Relaxed structures from a DFT study of Al at the coincidence interface of Cu(111) with Ta-terminated WC-type TaN(0001)

They can include metastable forms and reference structures, such as a clean host or a free molecule. Learned potentials proposed many of the starting structures, and made any amorphous part.

A slab (AlCu84N27Ta36), relaxed in r2SCAN with the first 30 atoms held:
148
Lattice="7.5849 4.3791 0 -7.5849 4.3791 0 0 0 36.35" pbc="T T F"
N 2.486 1.462 13.709
N -0.051 2.927 13.709
N 5.006 2.927 13.709
N -2.579 4.377 13.709
N 2.478 4.377 13.709
N 7.534 4.377 13.709
N -0.042 5.842 13.709
N 5.014 5.842 13.709
N 2.478 7.306 13.709
Ta -0.865 1.463 15.178
Ta -3.431 2.9 15.178
Ta 1.625 2.899 15.178
Ta -5.961 4.404 15.178
Ta -0.904 4.404 15.178
Ta 4.153 4.404 15.178
Ta -3.393 5.842 15.178
Ta 1.663 5.842 15.178
Ta -0.903 7.279 15.178
Cu -1.906 1.466 17.493
Cu 0.795 1.462 17.453
Cu -5.442 3.501 17.493
Cu -0.385 3.501 17.493
Cu 4.671 3.501 17.493
Cu -2.908 3.8 17.493
Cu 2.148 3.8 17.493
Cu -4.435 5.845 17.493
Cu -1.733 5.841 17.453
Cu 0.622 5.845 17.493
Cu 3.323 5.841 17.453
Cu -0.38 8.179 17.493
Al -4.262 4.382 4.417
Ta -0.896 1.453 6.503
Ta -3.398 2.886 6.49
Ta 1.633 2.931 6.492
Ta -5.989 4.382 6.49
Ta -0.881 4.382 6.493
Ta 4.176 4.382 6.503
Ta 1.633 5.833 6.493
Ta -3.398 5.878 6.491
Ta -0.896 7.311 6.503
N 2.476 1.47 7.959
N -0.047 2.924 7.965
N 5.015 2.934 7.972
N -2.568 4.382 7.959
N 2.478 4.382 7.965
N 7.524 4.382 7.972
N -0.047 5.84 7.965
N 5.016 5.83 7.972
N 2.476 7.294 7.959
Ta -0.89 1.463 9.392
Ta -3.42 2.924 9.383
Ta 1.638 2.922 9.387
Ta -5.945 4.382 9.383
Ta -0.891 4.382 9.387
Ta 4.165 4.382 9.392
Ta -3.42 5.839 9.383
Ta 1.638 5.842 9.387
Ta -0.89 7.3 9.392
N 2.481 1.461 10.834
N -0.047 2.923 10.837
N 5.008 2.921 10.836
N -2.577 4.382 10.834
N 2.479 4.381 10.837
N 7.538 4.382 10.836
N -0.047 5.841 10.837
N 5.008 5.843 10.836
N 2.481 7.302 10.834
Ta -0.891 1.462 12.285
Ta -3.419 2.922 12.283
Ta 1.638 2.922 12.284
Ta -5.947 4.381 12.283
Ta -0.89 4.381 12.284
Ta 4.166 4.381 12.285
Ta -3.419 5.841 12.283
Ta 1.638 5.841 12.284
Ta -0.89 7.301 12.285
Cu -0.481 0.772 19.569
Cu -4.219 2.918 19.569
Cu -1.731 2.924 19.562
Cu 0.838 2.918 19.569
Cu 3.326 2.924 19.562
Cu -5.548 5.082 19.57
Cu -0.491 5.082 19.57
Cu 4.566 5.082 19.57
Cu -3.009 5.151 19.569
Cu 2.047 5.151 19.569
Cu -1.691 7.297 19.569
Cu 0.798 7.304 19.562
Cu -2.989 2.189 21.634
Cu -0.462 2.202 21.634
Cu 2.068 2.189 21.634
Cu -6.795 4.383 21.635
Cu -4.258 4.386 21.63
Cu -1.738 4.383 21.635
Cu 0.798 4.386 21.63
Cu 3.319 4.383 21.635
Cu 5.855 4.386 21.63
Cu -2.99 6.582 21.634
Cu -0.461 6.568 21.634
Cu 2.067 6.582 21.634
Cu -1.727 1.466 23.697
Cu 0.8 1.466 23.696
Cu -5.521 3.658 23.698
Cu -2.994 3.655 23.698
Cu -0.464 3.658 23.698
Cu 2.063 3.655 23.698
Cu 4.592 3.658 23.698
Cu -4.255 5.845 23.697
Cu -1.728 5.845 23.696
Cu 0.801 5.845 23.697
Cu 3.328 5.845 23.696
Cu -0.466 8.035 23.698
Cu -0.462 0.738 25.762
Cu -4.255 2.928 25.762
Cu -1.726 2.928 25.761
Cu 0.802 2.928 25.762
Cu 3.33 2.928 25.761
Cu -5.519 5.118 25.762
Cu -2.99 5.117 25.762
Cu -0.462 5.118 25.762
Cu 2.066 5.117 25.762
Cu 4.594 5.118 25.762
Cu -1.727 7.307 25.762
Cu 0.802 7.307 25.761
Cu -2.987 2.2 27.821
Cu -0.458 2.2 27.821
Cu 2.07 2.2 27.821
Cu -6.779 4.39 27.82
Cu -4.251 4.39 27.82
Cu -1.723 4.39 27.82
Cu 0.805 4.39 27.82
Cu 3.334 4.39 27.82
Cu 5.862 4.39 27.82
Cu -2.986 6.579 27.821
Cu -0.459 6.58 27.821
Cu 2.07 6.579 27.821
Cu -1.723 1.47 29.861
Cu 0.805 1.47 29.862
Cu -5.516 3.66 29.861
Cu -2.988 3.66 29.861
Cu -0.459 3.66 29.861
Cu 2.069 3.66 29.861
Cu 4.598 3.66 29.861
Cu -4.252 5.849 29.861
Cu -1.723 5.849 29.862
Cu 0.805 5.849 29.861
Cu 3.333 5.849 29.862
Cu -0.46 8.039 29.861

A slab (AlCu84N27Ta36), relaxed in r2SCAN with the first 30 atoms held:
148
Lattice="7.5849 4.3791 0 -7.5849 4.3791 0 0 0 36.35" pbc="T T F"
N 2.486 1.462 13.709
N -0.051 2.927 13.709
N 5.006 2.927 13.709
N -2.579 4.377 13.709
N 2.478 4.377 13.709
N 7.534 4.377 13.709
N -0.042 5.842 13.709
N 5.014 5.842 13.709
N 2.478 7.306 13.709
Ta -0.865 1.463 15.178
Ta -3.431 2.9 15.178
Ta 1.625 2.899 15.178
Ta -5.961 4.404 15.178
Ta -0.904 4.404 15.178
Ta 4.153 4.404 15.178
Ta -3.393 5.842 15.178
Ta 1.663 5.842 15.178
Ta -0.903 7.279 15.178
Cu -1.906 1.466 17.493
Cu 0.795 1.462 17.453
Cu -5.442 3.501 17.493
Cu -0.385 3.501 17.493
Cu 4.671 3.501 17.493
Cu -2.908 3.8 17.493
Cu 2.148 3.8 17.493
Cu -4.435 5.845 17.493
Cu -1.733 5.841 17.453
Cu 0.622 5.845 17.493
Cu 3.323 5.841 17.453
Cu -0.38 8.179 17.493
Al 0.796 7.3 4.417
Ta -0.895 1.471 6.492
Ta -3.409 2.922 6.492
Ta 1.649 2.921 6.503
Ta -5.926 4.418 6.49
Ta -0.895 4.373 6.492
Ta 4.161 4.372 6.503
Ta 1.66 5.803 6.49
Ta -3.424 5.85 6.503
Ta -0.933 7.301 6.491
N 2.488 1.474 7.972
N -0.05 2.922 7.965
N 4.995 2.922 7.972
N -2.575 4.38 7.965
N 2.487 4.37 7.972
N 7.533 4.389 7.959
N -0.052 5.834 7.958
N 5.01 5.844 7.965
N 2.489 7.301 7.958
Ta -0.89 1.462 9.387
Ta -3.419 2.922 9.387
Ta 1.637 2.922 9.392
Ta -5.948 4.379 9.383
Ta -0.89 4.382 9.387
Ta 4.167 4.383 9.392
Ta -3.418 5.84 9.392
Ta 1.637 5.843 9.383
Ta -0.888 7.301 9.383
N 2.48 1.461 10.836
N -0.049 2.922 10.837
N 5.01 2.922 10.836
N -2.575 4.38 10.837
N 2.48 4.382 10.836
N 7.538 4.38 10.834
N -0.047 5.842 10.834
N 5.01 5.842 10.837
N 2.479 7.301 10.834
Ta -0.891 1.462 12.284
Ta -3.419 2.922 12.284
Ta 1.638 2.922 12.285
Ta -5.947 4.381 12.283
Ta -0.89 4.381 12.284
Ta 4.167 4.381 12.285
Ta -3.419 5.841 12.285
Ta 1.638 5.841 12.283
Ta -0.89 7.301 12.283
Cu -0.484 0.766 19.573
Cu -4.223 2.912 19.572
Cu -1.734 2.919 19.565
Cu 0.834 2.912 19.573
Cu 3.323 2.919 19.565
Cu -5.55 5.077 19.572
Cu -3.012 5.145 19.572
Cu -0.494 5.077 19.572
Cu 2.044 5.145 19.573
Cu 4.563 5.077 19.572
Cu -1.695 7.291 19.572
Cu 0.794 7.298 19.564
Cu -2.995 2.179 21.639
Cu -0.468 2.192 21.639
Cu 2.062 2.179 21.639
Cu -6.8 4.373 21.64
Cu -4.264 4.376 21.635
Cu -1.743 4.373 21.64
Cu 0.792 4.376 21.635
Cu 3.313 4.373 21.64
Cu 5.849 4.376 21.635
Cu -2.996 6.571 21.639
Cu -0.466 6.558 21.639
Cu 2.061 6.572 21.639
Cu -1.735 1.453 23.704
Cu 0.792 1.453 23.703
Cu -5.529 3.644 23.705
Cu -3.002 3.642 23.705
Cu -0.472 3.644 23.705
Cu 2.055 3.642 23.705
Cu 4.584 3.644 23.705
Cu -4.263 5.832 23.704
Cu -1.736 5.832 23.703
Cu 0.793 5.832 23.704
Cu 3.32 5.832 23.703
Cu -0.473 8.021 23.705
Cu -0.471 0.722 25.77
Cu -4.264 2.912 25.77
Cu -1.736 2.911 25.77
Cu 0.792 2.912 25.77
Cu 3.321 2.911 25.77
Cu -5.528 5.101 25.77
Cu -3 5.101 25.77
Cu -0.472 5.101 25.77
Cu 2.057 5.101 25.77
Cu 4.585 5.101 25.77
Cu -1.736 7.291 25.77
Cu 0.792 7.291 25.77
Cu -2.998 2.182 27.83
Cu -0.469 2.182 27.83
Cu 2.059 2.182 27.83
Cu -6.79 4.371 27.829
Cu -4.262 4.372 27.829
Cu -1.733 4.372 27.829
Cu 0.795 4.372 27.829
Cu 3.323 4.372 27.829
Cu 5.852 4.372 27.829
Cu -2.997 6.561 27.83
Cu -0.469 6.561 27.83
Cu 2.06 6.561 27.83
Cu -1.734 1.451 29.87
Cu 0.794 1.451 29.871
Cu -5.527 3.641 29.87
Cu -2.999 3.641 29.87
Cu -0.47 3.641 29.87
Cu 2.058 3.641 29.87
Cu 4.587 3.641 29.87
Cu -4.263 5.83 29.87
Cu -1.734 5.83 29.871
Cu 0.794 5.83 29.87
Cu 3.322 5.83 29.871
Cu -0.471 8.02 29.87

A slab (AlCu83N27Ta36), relaxed in r2SCAN with the first 30 atoms held:
147
Lattice="7.5849 4.3791 0 -7.5849 4.3791 0 0 0 36.35" pbc="T T F"
N 2.486 1.462 13.709
N -0.051 2.927 13.709
N 5.006 2.927 13.709
N -2.579 4.377 13.709
N 2.478 4.377 13.709
N 7.534 4.377 13.709
N -0.042 5.842 13.709
N 5.014 5.842 13.709
N 2.478 7.306 13.709
Ta -0.865 1.463 15.178
Ta -3.431 2.9 15.178
Ta 1.625 2.899 15.178
Ta -5.961 4.404 15.178
Ta -0.904 4.404 15.178
Ta 4.153 4.404 15.178
Ta -3.393 5.842 15.178
Ta 1.663 5.842 15.178
Ta -0.903 7.279 15.178
Cu -1.906 1.466 17.493
Cu 0.795 1.462 17.453
Cu -5.442 3.501 17.493
Cu -0.385 3.501 17.493
Cu 4.671 3.501 17.493
Cu -2.908 3.8 17.493
Cu 2.148 3.8 17.493
Cu -4.435 5.845 17.493
Cu -1.733 5.841 17.453
Cu 0.622 5.845 17.493
Cu 3.323 5.841 17.453
Cu -0.38 8.179 17.493
Ta -0.891 1.462 6.5
Ta -3.419 2.922 6.5
Ta 1.638 2.922 6.5
Ta -5.947 4.382 6.5
Ta -0.89 4.382 6.5
Ta 4.166 4.382 6.5
Ta -3.419 5.841 6.5
Ta 1.638 5.841 6.5
Ta -0.89 7.301 6.5
N 2.481 1.462 7.971
N -0.048 2.922 7.971
N 5.009 2.922 7.971
N -2.576 4.382 7.971
N 2.48 4.382 7.971
N 7.537 4.382 7.971
N -0.048 5.842 7.971
N 5.009 5.842 7.971
N 2.48 7.301 7.971
Ta -0.891 1.462 9.386
Ta -3.419 2.922 9.386
Ta 1.638 2.922 9.386
Ta -5.947 4.382 9.386
Ta -0.89 4.382 9.386
Ta 4.166 4.382 9.386
Ta -3.419 5.841 9.386
Ta 1.638 5.841 9.386
Ta -0.89 7.301 9.386
N 2.481 1.462 10.837
N -0.048 2.922 10.837
N 5.009 2.922 10.837
N -2.576 4.382 10.837
N 2.48 4.381 10.837
N 7.537 4.382 10.837
N -0.048 5.842 10.837
N 5.009 5.841 10.837
N 2.48 7.301 10.837
Ta -0.891 1.462 12.284
Ta -3.418 2.922 12.284
Ta 1.638 2.922 12.284
Ta -5.947 4.381 12.284
Ta -0.89 4.381 12.284
Ta 4.166 4.381 12.284
Ta -3.419 5.841 12.284
Ta 1.638 5.841 12.284
Ta -0.89 7.301 12.284
Cu -0.477 0.775 19.571
Cu -4.216 2.921 19.57
Cu -1.728 2.927 19.564
Cu 0.841 2.921 19.571
Cu 3.33 2.927 19.564
Cu -5.545 5.085 19.573
Cu -0.488 5.085 19.572
Cu 4.569 5.085 19.572
Cu -3.006 5.155 19.57
Cu 2.051 5.154 19.57
Cu -1.687 7.301 19.57
Cu 0.801 7.305 19.564
Cu -2.984 2.194 21.637
Cu -0.456 2.208 21.635
Cu 2.075 2.195 21.635
Cu -6.789 4.387 21.637
Cu -4.252 4.391 21.631
Cu -1.733 4.389 21.637
Cu 0.804 4.391 21.631
Cu 3.326 4.388 21.637
Cu 5.861 4.391 21.631
Cu -2.983 6.587 21.636
Cu -0.455 6.572 21.637
Cu 2.073 6.585 21.636
Cu -1.718 1.475 23.699
Cu 0.81 1.474 23.695
Cu -5.511 3.663 23.7
Cu -2.987 3.664 23.702
Cu -0.456 3.666 23.7
Cu 2.073 3.664 23.7
Cu 4.604 3.666 23.702
Cu -4.244 5.854 23.699
Cu -1.719 5.853 23.702
Cu 0.811 5.851 23.701
Cu 3.338 5.853 23.703
Cu -0.456 8.041 23.7
Cu -0.456 0.744 25.758
Cu -4.249 2.934 25.77
Cu -1.723 2.936 25.765
Cu 0.809 2.936 25.758
Cu 3.341 2.936 25.764
Cu -5.51 5.123 25.758
Cu -2.983 5.126 25.769
Cu -0.457 5.123 25.769
Cu 2.075 5.123 25.769
Cu 4.602 5.126 25.77
Cu -1.717 7.313 25.77
Cu 0.809 7.309 25.765
Cu -2.975 2.211 27.832
Cu -0.444 2.208 27.82
Cu 2.077 2.208 27.818
Cu -6.768 4.403 27.819
Cu -4.242 4.4 27.824
Cu -1.713 4.398 27.831
Cu 0.816 4.397 27.824
Cu 3.345 4.397 27.831
Cu 5.875 4.4 27.824
Cu -2.977 6.589 27.831
Cu -0.446 6.589 27.832
Cu 2.079 6.588 27.832
Cu -1.714 1.482 29.881
Cu -5.499 3.668 29.882
Cu -2.975 3.673 29.869
Cu -0.447 3.675 29.883
Cu 2.085 3.675 29.881
Cu 4.613 3.672 29.869
Cu -4.233 5.861 29.881
Cu -1.709 5.86 29.87
Cu 0.819 5.86 29.869
Cu 3.347 5.861 29.87
Cu -0.448 8.047 29.881
Al 0.82 1.482 30.012

A slab (AlCu83N27Ta36), relaxed in r2SCAN with the first 30 atoms held:
147
Lattice="7.5849 4.3791 0 -7.5849 4.3791 0 0 0 36.35" pbc="T T F"
N 2.486 1.462 13.709
N -0.051 2.927 13.709
N 5.006 2.927 13.709
N -2.579 4.377 13.709
N 2.478 4.377 13.709
N 7.534 4.377 13.709
N -0.042 5.842 13.709
N 5.014 5.842 13.709
N 2.478 7.306 13.709
Ta -0.865 1.463 15.178
Ta -3.431 2.9 15.178
Ta 1.625 2.899 15.178
Ta -5.961 4.404 15.178
Ta -0.904 4.404 15.178
Ta 4.153 4.404 15.178
Ta -3.393 5.842 15.178
Ta 1.663 5.842 15.178
Ta -0.903 7.279 15.178
Cu -1.906 1.466 17.493
Cu 0.795 1.462 17.453
Cu -5.442 3.501 17.493
Cu -0.385 3.501 17.493
Cu 4.671 3.501 17.493
Cu -2.908 3.8 17.493
Cu 2.148 3.8 17.493
Cu -4.435 5.845 17.493
Cu -1.733 5.841 17.453
Cu 0.622 5.845 17.493
Cu 3.323 5.841 17.453
Cu -0.38 8.179 17.493
Al 0.795 1.463 4.417
Ta -0.933 1.463 6.491
Ta -3.424 2.913 6.503
Ta 1.659 2.959 6.491
Ta -5.926 4.345 6.49
Ta -0.895 4.39 6.492
Ta 4.161 4.391 6.503
Ta -3.409 5.842 6.493
Ta 1.648 5.842 6.503
Ta -0.895 7.293 6.493
N 2.489 1.463 7.959
N -0.052 2.93 7.959
N 5.01 2.921 7.965
N -2.575 4.384 7.965
N 2.487 4.393 7.973
N 7.533 4.375 7.959
N -0.05 5.842 7.965
N 4.996 5.842 7.973
N 2.487 7.29 7.973
Ta -0.888 1.462 9.383
Ta -3.418 2.923 9.392
Ta 1.637 2.92 9.383
Ta -5.948 4.384 9.383
Ta -0.89 4.382 9.387
Ta 4.167 4.38 9.392
Ta -3.419 5.841 9.387
Ta 1.636 5.842 9.392
Ta -0.89 7.301 9.387
N 2.48 1.462 10.834
N -0.047 2.921 10.834
N 5.009 2.921 10.837
N -2.576 4.383 10.837
N 2.48 4.38 10.836
N 7.537 4.382 10.834
N -0.049 5.842 10.837
N 5.01 5.841 10.836
N 2.48 7.302 10.836
Ta -0.891 1.462 12.283
Ta -3.418 2.922 12.285
Ta 1.638 2.922 12.283
Ta -5.947 4.381 12.283
Ta -0.89 4.381 12.284
Ta 4.166 4.381 12.285
Ta -3.419 5.841 12.284
Ta 1.637 5.841 12.285
Ta -0.89 7.301 12.284
Cu -0.482 0.77 19.571
Cu -4.22 2.916 19.569
Cu -1.731 2.923 19.563
Cu 0.836 2.916 19.571
Cu 3.324 2.923 19.564
Cu -5.548 5.081 19.572
Cu -3.01 5.149 19.57
Cu -0.492 5.081 19.57
Cu 2.046 5.15 19.57
Cu 4.564 5.081 19.57
Cu -1.692 7.295 19.57
Cu 0.796 7.302 19.563
Cu -2.99 2.186 21.635
Cu -0.463 2.2 21.638
Cu 2.065 2.186 21.638
Cu -6.796 4.382 21.639
Cu -4.259 4.383 21.633
Cu -1.738 4.38 21.636
Cu 0.797 4.384 21.633
Cu 3.316 4.381 21.636
Cu 5.853 4.383 21.631
Cu -2.992 6.578 21.635
Cu -0.463 6.567 21.635
Cu 2.065 6.581 21.635
Cu -1.728 1.461 23.701
Cu 0.798 1.463 23.706
Cu -5.522 3.656 23.703
Cu -2.993 3.651 23.697
Cu -0.464 3.655 23.703
Cu 2.059 3.652 23.702
Cu 4.587 3.653 23.697
Cu -4.258 5.841 23.701
Cu -1.731 5.843 23.696
Cu 0.8 5.846 23.696
Cu 3.326 5.842 23.696
Cu -0.469 8.033 23.702
Cu -0.46 0.737 25.775
Cu -4.252 2.927 25.76
Cu -1.72 2.921 25.763
Cu 0.801 2.923 25.775
Cu 3.323 2.921 25.764
Cu -5.522 5.116 25.775
Cu -2.99 5.111 25.76
Cu -0.46 5.118 25.76
Cu 2.063 5.118 25.76
Cu 4.592 5.111 25.76
Cu -1.731 7.305 25.76
Cu 0.801 7.313 25.763
Cu -2.987 2.197 27.81
Cu -4.262 4.391 27.82
Cu -1.725 4.382 27.809
Cu 0.802 4.377 27.82
Cu 3.331 4.383 27.81
Cu 5.868 4.391 27.819
Cu -2.992 6.576 27.81
Cu -0.46 6.578 27.81
Cu 2.064 6.577 27.81
Cu -0.441 2.185 27.86
Cu 2.047 2.185 27.859
Cu -6.782 4.409 27.86
Cu -1.75 1.465 29.831
Cu -5.505 3.636 29.832
Cu -0.473 3.677 29.832
Cu 2.076 3.677 29.831
Cu -4.231 5.843 29.831
Cu -0.476 8.015 29.83
Cu -2.988 3.654 29.858
Cu 4.592 3.654 29.858
Cu -1.726 5.845 29.865
Cu 0.802 5.849 29.859
Cu 3.33 5.845 29.865
